Relaxed surfaces of Cu4Se5S (Pmmn)

Miller indices refer to the conventional cell with roughly a = 7.7 Å, b = 8.0 Å, c = 6.4 Å. A slab's termination, or an adsorbate's site, needn't be the most stable one. Unless it was free, the lattice is the bulk crystal's, which may come from another functional.

A (021) slab (24 Cu, 6 S and 30 Se atoms), relaxed in RPBE with the first 24 atoms held:
60
Lattice="7.8029 0 0 0 15.2762 0 0 0 24.8755" pbc="T T F"
Se 3.917 8.971 10.519
Se 7.787 8.971 10.519
Se 0.016 5.204 10.907
Se 3.886 5.204 10.907
Se 5.852 2.107 11.447
S 1.951 2.098 11.453
Cu 0.089 0.996 12.149
Cu 3.813 0.996 12.149
Se 0.016 13.742 12.331
Se 3.886 13.742 12.331
Cu 1.951 4.289 12.396
Cu 5.852 11.989 12.357
Cu 5.852 4.428 12.479
Se 3.917 10.251 12.544
Se 7.787 10.251 12.544
Cu 1.951 12.004 12.518
Cu 3.99 7.721 12.726
Cu 7.714 7.721 12.726
Se 1.951 6.61 13.428
S 5.852 6.618 13.423
Se 3.917 3.513 13.968
Se 7.787 3.513 13.968
Se 0.016 15.021 14.356
Se 3.886 15.021 14.356
Se 0.408 14.334 7.211
Se 3.493 14.334 7.211
Se 5.852 7.693 8.007
S 1.951 7.68 8.065
Se 0.055 0.804 8.751
Se 3.846 0.804 8.751
Se 0.028 4.006 8.805
Se 3.874 4.006 8.805
Cu 0.086 6.611 8.778
Cu 3.816 6.611 8.778
Cu 4.005 12.798 8.894
Cu 7.7 12.798 8.894
Cu 5.852 2.441 8.995
Cu 1.951 2.381 9.068
Cu 1.951 9.599 9.207
Cu 5.852 9.741 9.217
Se 1.951 11.93 9.803
S 5.852 11.944 9.813
S 1.951 12.049 15.063
Se 5.852 12.062 15.073
Cu 1.951 14.252 15.658
Cu 5.852 14.394 15.668
Cu 5.852 6.336 15.807
Cu 1.951 6.275 15.881
Cu 0.103 11.195 15.982
Cu 3.798 11.195 15.982
Cu 3.987 2.106 16.098
Cu 7.717 2.106 16.098
Se 3.929 4.711 16.071
Se 7.775 4.711 16.071
Se 3.957 7.913 16.124
Se 7.748 7.913 16.124
S 5.852 1.037 16.811
Se 1.951 1.024 16.868
Se 4.31 9.658 17.665
Se 7.395 9.658 17.665

A (021) slab with CO added as an adsorbate (1 C, 24 Cu, 1 O, 6 S and 30 Se atoms), relaxed in RPBE with the first 42 atoms held:
62
Lattice="7.8029 0 0 0 15.2762 0 0 0 24.8755" pbc="T T F"
Se 0.408 14.334 5.961
Se 3.493 14.334 5.961
S 1.951 7.68 6.815
Se 5.852 7.693 6.757
Se 0.055 0.804 7.501
Se 3.846 0.804 7.501
Cu 0.086 6.611 7.528
Cu 3.816 6.611 7.528
Se 0.028 4.006 7.555
Se 3.874 4.006 7.555
Cu 4.005 12.798 7.644
Cu 7.7 12.798 7.644
Cu 5.852 2.441 7.745
Cu 1.951 2.381 7.818
Cu 1.951 9.599 7.957
Cu 5.852 9.741 7.967
Se 1.951 11.93 8.553
S 5.852 11.944 8.563
Se 3.917 8.971 9.269
Se 7.787 8.971 9.269
Se 0.016 5.204 9.657
Se 3.886 5.204 9.657
S 1.951 2.098 10.203
Se 5.852 2.107 10.197
Cu 0.089 0.996 10.899
Cu 3.813 0.996 10.899
Cu 1.951 4.289 11.146
Cu 5.852 11.989 11.107
Se 0.016 13.742 11.081
Se 3.886 13.742 11.081
Cu 5.852 4.428 11.229
Se 3.917 10.251 11.294
Se 7.787 10.251 11.294
Cu 1.951 12.004 11.268
Cu 3.99 7.721 11.476
Cu 7.714 7.721 11.476
Se 1.951 6.61 12.178
S 5.852 6.618 12.173
Se 3.917 3.513 12.718
Se 7.787 3.513 12.718
Se 0.016 15.021 13.106
Se 3.886 15.021 13.106
S 1.943 12.026 13.719
Se 5.845 12.034 13.725
Cu 5.904 7.83 13.985
Cu 3.8 10.868 14.132
Cu 0.08 10.933 14.271
Cu 1.95 14.218 14.415
Cu 5.85 14.406 14.425
Cu 1.935 6.997 14.597
Se 4.064 3.586 15.015
Se 7.675 3.608 15.02
Se 3.917 8.634 15.002
Se 0.038 8.66 15.075
Cu 3.989 1.352 15.804
Cu 7.716 1.373 15.807
C 2.044 6.035 16.219
S 5.858 0.276 16.338
Se 1.948 0.297 16.365
Se 4.853 9.486 17.151
O 2.119 5.747 17.329
Se 6.851 8.341 17.329

A (021) slab with CO added as an adsorbate (1 C, 24 Cu, 1 O, 6 S and 30 Se atoms), relaxed in RPBE with the first 42 atoms held:
62
Lattice="7.8029 0 0 0 15.2762 0 0 0 24.8755" pbc="T T F"
Se 0.408 14.334 5.961
Se 3.493 14.334 5.961
S 1.951 7.68 6.815
Se 5.852 7.693 6.757
Se 0.055 0.804 7.501
Se 3.846 0.804 7.501
Cu 0.086 6.611 7.528
Cu 3.816 6.611 7.528
Se 0.028 4.006 7.555
Se 3.874 4.006 7.555
Cu 4.005 12.798 7.644
Cu 7.7 12.798 7.644
Cu 5.852 2.441 7.745
Cu 1.951 2.381 7.818
Cu 1.951 9.599 7.957
Cu 5.852 9.741 7.967
Se 1.951 11.93 8.553
S 5.852 11.944 8.563
Se 3.917 8.971 9.269
Se 7.787 8.971 9.269
Se 0.016 5.204 9.657
Se 3.886 5.204 9.657
S 1.951 2.098 10.203
Se 5.852 2.107 10.197
Cu 0.089 0.996 10.899
Cu 3.813 0.996 10.899
Cu 1.951 4.289 11.146
Cu 5.852 11.989 11.107
Se 0.016 13.742 11.081
Se 3.886 13.742 11.081
Cu 5.852 4.428 11.229
Se 3.917 10.251 11.294
Se 7.787 10.251 11.294
Cu 1.951 12.004 11.268
Cu 3.99 7.721 11.476
Cu 7.714 7.721 11.476
Se 1.951 6.61 12.178
S 5.852 6.618 12.173
Se 3.917 3.513 12.718
Se 7.787 3.513 12.718
Se 0.016 15.021 13.106
Se 3.886 15.021 13.106
S 1.951 12.031 13.725
Se 5.852 12.068 13.731
Cu 5.852 7.769 14.018
Cu 0.08 10.931 14.201
Cu 3.821 10.931 14.201
Cu 1.951 14.226 14.42
Cu 5.852 14.439 14.434
Cu 1.951 6.932 14.579
Se 4.037 3.607 15.018
Se 7.668 3.607 15.018
Se 3.937 8.679 15.059
Se 7.767 8.679 15.059
Cu 3.988 1.375 15.813
Cu 7.717 1.375 15.813
C 1.951 6.089 16.259
Se 1.951 0.309 16.37
S 5.852 0.297 16.352
Se 4.629 9.022 17.333
Se 7.076 9.022 17.333
O 1.951 5.788 17.366

A (021) slab (24 Cu, 6 S and 30 Se atoms), relaxed in RPBE with the first 42 atoms held:
60
Lattice="7.8029 0 0 0 15.2762 0 0 0 24.8755" pbc="T T F"
Se 0.408 14.334 5.961
Se 3.493 14.334 5.961
S 1.951 7.68 6.815
Se 5.852 7.693 6.757
Se 0.055 0.804 7.501
Se 3.846 0.804 7.501
Cu 0.086 6.611 7.528
Cu 3.816 6.611 7.528
Se 0.028 4.006 7.555
Se 3.874 4.006 7.555
Cu 4.005 12.798 7.644
Cu 7.7 12.798 7.644
Cu 5.852 2.441 7.745
Cu 1.951 2.381 7.818
Cu 1.951 9.599 7.957
Cu 5.852 9.741 7.967
Se 1.951 11.93 8.553
S 5.852 11.944 8.563
Se 3.917 8.971 9.269
Se 7.787 8.971 9.269
Se 0.016 5.204 9.657
Se 3.886 5.204 9.657
S 1.951 2.098 10.203
Se 5.852 2.107 10.197
Cu 0.089 0.996 10.899
Cu 3.813 0.996 10.899
Cu 1.951 4.289 11.146
Cu 5.852 11.989 11.107
Se 0.016 13.742 11.081
Se 3.886 13.742 11.081
Cu 5.852 4.428 11.229
Se 3.917 10.251 11.294
Se 7.787 10.251 11.294
Cu 1.951 12.004 11.268
Cu 3.99 7.721 11.476
Cu 7.714 7.721 11.476
Se 1.951 6.61 12.178
S 5.852 6.618 12.173
Se 3.917 3.513 12.718
Se 7.787 3.513 12.718
Se 0.016 15.021 13.106
Se 3.886 15.021 13.106
S 1.947 12.006 13.73
Se 5.831 11.996 13.726
Cu 5.898 7.737 14.052
Cu 3.789 10.802 14.163
Cu 0.078 10.918 14.303
Cu 1.91 7.474 14.372
Cu 1.953 14.219 14.421
Cu 5.849 14.375 14.424
Se 3.782 3.647 15.018
Se 0.121 3.652 15.019
Se 3.932 8.578 15.088
Se 7.785 8.654 15.176
Cu 4.038 1.423 15.788
Cu 7.668 1.427 15.789
S 5.854 0.255 16.335
Se 1.951 0.373 16.317
Se 4.849 9.445 17.294
Se 6.813 8.273 17.459

A (021) slab with CO2H added as an adsorbate (1 C, 24 Cu, 1 H, 2 O, 6 S and 30 Se atoms), relaxed in RPBE with the first 42 atoms held:
64
Lattice="7.8029 0 0 0 15.2762 0 0 0 24.8755" pbc="T T F"
Se 0.408 14.334 5.961
Se 3.493 14.334 5.961
S 1.951 7.68 6.815
Se 5.852 7.693 6.757
Se 0.055 0.804 7.501
Se 3.846 0.804 7.501
Cu 0.086 6.611 7.528
Cu 3.816 6.611 7.528
Se 0.028 4.006 7.555
Se 3.874 4.006 7.555
Cu 4.005 12.798 7.644
Cu 7.7 12.798 7.644
Cu 5.852 2.441 7.745
Cu 1.951 2.381 7.818
Cu 1.951 9.599 7.957
Cu 5.852 9.741 7.967
Se 1.951 11.93 8.553
S 5.852 11.944 8.563
Se 3.917 8.971 9.269
Se 7.787 8.971 9.269
Se 0.016 5.204 9.657
Se 3.886 5.204 9.657
S 1.951 2.098 10.203
Se 5.852 2.107 10.197
Cu 0.089 0.996 10.899
Cu 3.813 0.996 10.899
Cu 1.951 4.289 11.146
Cu 5.852 11.989 11.107
Se 0.016 13.742 11.081
Se 3.886 13.742 11.081
Cu 5.852 4.428 11.229
Se 3.917 10.251 11.294
Se 7.787 10.251 11.294
Cu 1.951 12.004 11.268
Cu 3.99 7.721 11.476
Cu 7.714 7.721 11.476
Se 1.951 6.61 12.178
S 5.852 6.618 12.173
Se 3.917 3.513 12.718
Se 7.787 3.513 12.718
Se 0.016 15.021 13.106
Se 3.886 15.021 13.106
S 1.949 12.029 13.826
Se 5.853 12.013 13.925
Cu 5.852 14.366 14.348
Cu 1.945 14.226 14.409
Cu 1.954 6.277 14.637
Cu 5.855 6.337 14.556
Cu 0.059 2.116 14.766
Se 3.926 4.712 14.825
Se 7.781 4.73 14.819
Cu 0.124 11.166 14.778
Cu 3.776 11.169 14.773
Cu 3.841 2.148 14.883
Se 3.951 7.9 14.879
Se 7.756 7.895 14.911
S 5.867 1.145 15.552
Se 1.934 0.967 15.713
Se 4.267 9.617 16.445
Se 7.423 9.628 16.458
H 7.801 0.823 17.283
C 5.871 0.888 17.421
O 7.089 0.73 17.962
O 4.846 0.856 18.048

A (021) slab with CO2H added as an adsorbate (1 C, 24 Cu, 1 H, 2 O, 6 S and 30 Se atoms), relaxed in RPBE with the first 42 atoms held:
64
Lattice="7.8029 0 0 0 15.2762 0 0 0 24.8755" pbc="T T F"
Se 0.408 14.334 5.961
Se 3.493 14.334 5.961
S 1.951 7.68 6.815
Se 5.852 7.693 6.757
Se 0.055 0.804 7.501
Se 3.846 0.804 7.501
Cu 0.086 6.611 7.528
Cu 3.816 6.611 7.528
Se 0.028 4.006 7.555
Se 3.874 4.006 7.555
Cu 4.005 12.798 7.644
Cu 7.7 12.798 7.644
Cu 5.852 2.441 7.745
Cu 1.951 2.381 7.818
Cu 1.951 9.599 7.957
Cu 5.852 9.741 7.967
Se 1.951 11.93 8.553
S 5.852 11.944 8.563
Se 3.917 8.971 9.269
Se 7.787 8.971 9.269
Se 0.016 5.204 9.657
Se 3.886 5.204 9.657
S 1.951 2.098 10.203
Se 5.852 2.107 10.197
Cu 0.089 0.996 10.899
Cu 3.813 0.996 10.899
Cu 1.951 4.289 11.146
Cu 5.852 11.989 11.107
Se 0.016 13.742 11.081
Se 3.886 13.742 11.081
Cu 5.852 4.428 11.229
Se 3.917 10.251 11.294
Se 7.787 10.251 11.294
Cu 1.951 12.004 11.268
Cu 3.99 7.721 11.476
Cu 7.714 7.721 11.476
Se 1.951 6.61 12.178
S 5.852 6.618 12.173
Se 3.917 3.513 12.718
Se 7.787 3.513 12.718
Se 0.016 15.021 13.106
Se 3.886 15.021 13.106
S 1.951 11.829 13.706
Se 5.852 12.017 13.796
Cu 1.951 14.05 14.168
Cu 5.852 14.337 14.386
Cu 5.852 6.396 14.542
Cu 1.951 6.359 14.64
Cu 0.079 11.084 14.673
Cu 3.823 11.084 14.673
Se 3.937 4.775 14.788
Se 7.767 4.775 14.788
Cu 4.1 2.214 14.945
Cu 7.605 2.214 14.945
Se 3.951 7.949 14.853
Se 7.753 7.949 14.853
S 5.852 0.975 15.567
Se 1.951 2.036 16.182
O 1.951 14.424 16.279
Se 4.316 9.647 16.451
Se 7.389 9.647 16.451
C 1.951 0.197 16.913
O 1.951 0.138 18.264
H 1.951 1.058 18.595

A (100) slab with CO added as an adsorbate (1 C, 8 Cu, 1 O, 2 S and 10 Se atoms), relaxed in RPBE with the first 13 atoms held:
22
Lattice="6.4572 0 0 0 8.1596 0 0 0 21.9116" pbc="T T F"
Se 1.224 4.902 5.881
Se 1.224 7.338 5.881
Cu 3.069 6.12 6.829
Se 1.234 2.04 7.689
S 5.035 6.12 7.739
Cu 6.37 4.153 7.827
Cu 6.37 8.086 7.827
Cu 3.769 6.12 9.617
Se 4.925 0.842 9.721
Se 4.925 3.238 9.721
Se 1.532 4.922 9.69
Se 1.532 7.318 9.69
Cu 2.688 2.04 9.794
Cu 0.079 0.106 11.574
Cu 0.079 3.971 11.576
S 1.489 2.039 11.686
Se 5.243 6.118 11.7
Cu 2.911 2.033 13.447
Se 5.191 0.836 13.493
Se 5.188 3.237 13.493
C 2.294 2.02 15.208
O 1.922 2.006 16.293

A (100) slab (8 Cu, 2 S and 10 Se atoms), relaxed in RPBE with the first 13 atoms held:
20
Lattice="6.4572 0 0 0 8.1596 0 0 0 21.9116" pbc="T T F"
Se 1.224 4.902 5.881
Se 1.224 7.338 5.881
Cu 3.069 6.12 6.829
Se 1.234 2.04 7.689
S 5.035 6.12 7.739
Cu 6.37 4.153 7.827
Cu 6.37 8.086 7.827
Cu 3.769 6.12 9.617
Se 4.925 0.842 9.721
Se 4.925 3.238 9.721
Se 1.532 4.922 9.69
Se 1.532 7.318 9.69
Cu 2.688 2.04 9.794
Cu 0.084 0.068 11.585
Cu 0.082 4.011 11.585
S 1.429 2.04 11.68
Se 5.213 6.12 11.724
Cu 3.395 2.032 12.591
Se 5.236 0.814 13.537
Se 5.239 3.25 13.535

A (100) slab with OH added as an adsorbate (16 Cu, 1 H, 1 O, 4 S and 20 Se atoms), relaxed in r2SCAN with the first 22 atoms held:
42
Lattice="6.3346 0 0 0 8.0543 0 0 0 29.2541" pbc="T T F"
Se 5.229 0.809 5.933
Se 5.229 3.219 5.933
Cu 3.48 2.014 6.953
Se 5.364 6.041 7.431
Cu 0.236 0.076 7.764
S 1.522 2.014 7.789
Cu 0.236 3.951 7.764
Cu 3.98 6.041 9.338
Se 1.734 4.859 9.449
Se 1.734 7.223 9.449
Se 4.961 0.833 9.726
Cu 2.773 2.014 9.661
Se 4.961 3.195 9.726
S 5.092 6.041 11.321
Cu 0.073 4.101 11.48
Cu 0.073 7.98 11.48
Se 1.434 2.014 11.61
Cu 3.721 6.041 13.072
Se 1.543 4.859 13.28
Se 1.543 7.223 13.28
Se 4.791 0.832 13.474
Se 4.791 3.195 13.474
Cu 2.627 2 13.675
Se 4.909 6.005 15.133
Cu 6.29 0.054 15.287
Cu 6.291 3.957 15.253
S 1.25 2.025 15.411
Se 1.415 4.883 16.991
Cu 3.665 5.678 17.096
Se 4.617 0.735 17.157
Se 1.254 7.23 17.224
Cu 2.364 1.724 17.366
Se 4.605 3.068 17.392
Cu 6.305 4.001 18.983
S 4.825 5.772 18.984
Cu 5.899 7.907 19.119
Se 1.032 1.863 19.318
Cu 3.114 6.588 20.183
O 4.184 0.068 20.332
H 3.674 0.888 20.32
Se 1.499 4.931 20.693
Se 1.005 7.195 21.008

A (100) slab with OH added as an adsorbate (16 Cu, 1 H, 1 O, 4 S and 20 Se atoms), relaxed in r2SCAN with the first 22 atoms held:
42
Lattice="6.3346 0 0 0 8.0543 0 0 0 29.2541" pbc="T T F"
Se 5.229 0.809 5.933
Se 5.229 3.219 5.933
Cu 3.48 2.014 6.953
Se 5.364 6.041 7.431
Cu 0.236 0.076 7.764
S 1.522 2.014 7.789
Cu 0.236 3.951 7.764
Cu 3.98 6.041 9.338
Se 1.734 4.859 9.449
Se 1.734 7.223 9.449
Se 4.961 0.833 9.726
Cu 2.773 2.014 9.661
Se 4.961 3.195 9.726
S 5.092 6.041 11.321
Cu 0.073 4.101 11.48
Cu 0.073 7.98 11.48
Se 1.434 2.014 11.61
Cu 3.721 6.041 13.072
Se 1.543 4.859 13.28
Se 1.543 7.223 13.28
Se 4.791 0.832 13.474
Se 4.791 3.195 13.474
Cu 2.627 2.013 13.684
Se 4.893 6.039 15.16
Cu 6.263 0.058 15.279
Cu 6.263 3.968 15.276
S 1.216 2.013 15.408
Se 1.398 4.855 17.037
Se 1.399 7.222 17.04
Cu 3.595 6.041 17.146
Cu 2.437 2.022 17.291
Se 4.648 0.815 17.365
Se 4.648 3.206 17.369
S 4.823 6.039 19.031
Cu 6.193 7.889 19.05
Cu 6.194 4.188 19.052
Se 0.942 2.011 19.165
Cu 2.916 6.038 19.95
H 2.911 2.008 20.357
O 1.994 2.004 20.667
Se 1.141 4.857 20.965
Se 1.14 7.216 20.962
